Relaxed surfaces of MnFe3Si4 (R3)

Miller indices refer to the conventional cell with roughly a = 6.3 Å, c = 7.7 Å. A slab's termination, or an adsorbate's site, needn't be the most stable one. Unless it was free, the lattice is the bulk crystal's, which may come from another functional.

A (10-11) slab (6 Fe, 2 Mn and 8 Si atoms, net moment 7.9 μB), relaxed in RPBE with the first 8 atoms held:
16
Lattice="4.4906 0 0 -0.0051 4.4906 0 0 0 22.0489" pbc="T T F"
Mn 3.968 0.609 5.89
Si 1.691 1.611 5.996
Si 3.798 2.903 6.729
Fe 1.642 3.854 6.894
Fe 0.598 1.626 8.14
Si 2.937 0.72 8.226
Si 0.71 3.776 9.052
Fe 2.86 2.864 9.168
Mn 3.875 0.613 10.388
Si 1.554 1.558 10.495
Si 3.814 2.928 11.288
Fe 1.635 3.895 11.365
Fe 0.601 1.584 12.635
Si 2.912 0.668 12.863
Si 0.557 3.804 13.509
Fe 2.773 2.893 13.55

A (10-11) slab (6 Fe, 2 Mn and 8 Si atoms, net moment 8 μB), relaxed in RPBE with the first 8 atoms held:
16
Lattice="4.4906 0 0 -0.0051 4.4906 0 0 0 22.0489" pbc="T T F"
Fe 2.751 2.905 5.974
Si 0.535 3.812 6.02
Si 2.894 0.682 6.676
Fe 0.577 1.596 6.915
Si 3.764 2.952 8.229
Fe 1.62 3.895 8.155
Si 1.537 1.555 9.061
Mn 3.875 0.615 9.168
Fe 2.854 2.864 10.381
Si 0.687 3.77 10.508
Si 2.896 0.698 11.295
Fe 0.59 1.619 11.389
Fe 1.623 3.843 12.655
Si 3.782 2.887 12.811
Si 1.677 1.601 13.539
Mn 3.952 0.596 13.645

A (10-11) slab with H added as an adsorbate (12 Fe, 1 H, 4 Mn and 16 Si atoms, net moment 15.3 μB), relaxed in RPBE with the first 16 atoms held:
33
Lattice="4.4855 4.4906 0 -4.4957 4.4906 0 0 0 22.0489" pbc="T T F"
Mn -0.523 0.609 5.89
Mn -0.528 5.1 5.89
Si -2.805 6.102 5.996
Si 1.686 6.102 5.996
Si -0.693 2.903 6.729
Si -0.698 7.393 6.729
Fe -2.849 3.854 6.894
Fe 1.642 3.854 6.894
Fe 0.598 1.626 8.14
Fe 0.593 6.117 8.14
Si -1.558 5.211 8.226
Si 2.932 5.211 8.226
Si -3.78 3.776 9.052
Si 0.71 3.776 9.052
Fe -1.631 2.864 9.168
Fe 2.86 2.864 9.168
Mn -0.621 0.622 10.385
Mn -0.623 5.098 10.386
Si 1.538 1.569 10.5
Si 1.555 6.052 10.494
Si -0.708 2.912 11.332
Si -0.689 7.443 11.281
Fe -2.854 3.908 11.363
Fe 1.624 3.896 11.362
Fe 0.576 6.078 12.608
Fe 0.629 1.567 12.653
Si 2.915 5.184 12.833
Si -1.567 5.152 12.859
Fe 2.81 2.915 13.546
Si 0.57 3.803 13.495
Si 0.617 8.274 13.522
Fe -1.684 2.888 13.631
H -2.679 3.602 14.771

A (10-11) slab with H added as an adsorbate (12 Fe, 1 H, 4 Mn and 16 Si atoms, net moment 16 μB), relaxed in RPBE with the first 16 atoms held:
33
Lattice="4.4855 4.4906 0 -4.4957 4.4906 0 0 0 22.0489" pbc="T T F"
Fe -1.74 2.905 5.974
Fe 2.751 2.905 5.974
Si 0.535 3.812 6.02
Si 0.529 8.302 6.02
Si -1.602 5.172 6.676
Si 2.889 5.172 6.676
Fe 0.577 1.596 6.915
Fe 0.571 6.086 6.915
Si -0.727 2.952 8.229
Fe -2.871 3.895 8.155
Fe 1.62 3.895 8.155
Si -0.732 7.443 8.229
Si 1.537 1.555 9.061
Si 1.532 6.046 9.061
Mn -0.616 0.615 9.168
Mn -0.621 5.106 9.168
Fe -1.636 2.862 10.379
Fe 2.851 2.864 10.381
Si 0.687 3.773 10.51
Si 0.681 8.26 10.509
Si -1.595 5.189 11.279
Si 2.891 5.181 11.308
Fe 0.582 1.618 11.417
Fe 0.58 6.119 11.384
Fe 1.602 3.827 12.654
Fe -2.862 3.862 12.653
Si -0.731 2.9 12.8
Si -0.715 7.406 12.81
Si 1.664 6.074 13.513
Si -2.85 6.107 13.561
Mn -0.572 0.608 13.67
Mn -0.568 5.103 13.654
H 0.535 1.483 14.782

A (10-11) slab with S added as an adsorbate (12 Fe, 4 Mn, 1 S and 16 Si atoms, net moment 14.3 μB), relaxed in RPBE with the first 16 atoms held:
33
Lattice="4.4855 4.4906 0 -4.4957 4.4906 0 0 0 22.0489" pbc="T T F"
Fe -1.74 2.905 5.974
Fe 2.751 2.905 5.974
Si 0.535 3.812 6.02
Si 0.529 8.302 6.02
Si -1.602 5.172 6.676
Si 2.889 5.172 6.676
Fe 0.577 1.596 6.915
Fe 0.571 6.086 6.915
Si -0.727 2.952 8.229
Fe -2.871 3.895 8.155
Fe 1.62 3.895 8.155
Si -0.732 7.443 8.229
Si 1.537 1.555 9.061
Si 1.532 6.046 9.061
Mn -0.616 0.615 9.168
Mn -0.621 5.106 9.168
Fe -1.643 2.867 10.39
Fe 2.856 2.861 10.376
Si 0.69 3.772 10.499
Si 0.679 8.26 10.516
Si -1.594 5.172 11.292
Si 2.904 5.208 11.301
Fe 0.589 1.619 11.389
Fe 0.576 6.111 11.399
Fe 1.629 3.884 12.624
Fe -2.853 3.81 12.699
Si -0.69 2.88 12.823
Si -0.7 7.399 12.779
Si 1.72 1.79 13.381
Si 1.601 6.038 13.554
Mn -0.517 0.589 13.7
Mn -0.632 5.1 13.661
S -2.771 4.747 14.903

A (10-11) slab with S added as an adsorbate (12 Fe, 4 Mn, 1 S and 16 Si atoms, net moment 13.8 μB), relaxed in RPBE with the first 16 atoms held:
33
Lattice="4.4855 4.4906 0 -4.4957 4.4906 0 0 0 22.0489" pbc="T T F"
Mn -0.523 0.609 5.89
Mn -0.528 5.1 5.89
Si -2.805 6.102 5.996
Si 1.686 6.102 5.996
Si -0.693 2.903 6.729
Si -0.698 7.393 6.729
Fe -2.849 3.854 6.894
Fe 1.642 3.854 6.894
Fe 0.598 1.626 8.14
Fe 0.593 6.117 8.14
Si -1.558 5.211 8.226
Si 2.932 5.211 8.226
Si -3.78 3.776 9.052
Si 0.71 3.776 9.052
Fe -1.631 2.864 9.168
Fe 2.86 2.864 9.168
Mn -0.604 0.613 10.392
Mn -0.638 5.1 10.384
Si 1.538 1.569 10.513
Si 1.546 6.054 10.487
Si -0.685 2.883 11.311
Fe 1.606 3.902 11.343
Si -0.73 7.456 11.314
Fe -2.837 3.899 11.367
Fe 0.567 6.124 12.606
Fe 0.623 1.522 12.705
Si 2.914 5.155 12.799
Si -1.594 5.152 12.865
Si 0.536 3.996 13.348
Si 0.659 8.252 13.541
Fe -1.607 2.867 13.572
Fe 2.759 2.9 13.639
S 0.363 2.465 14.852
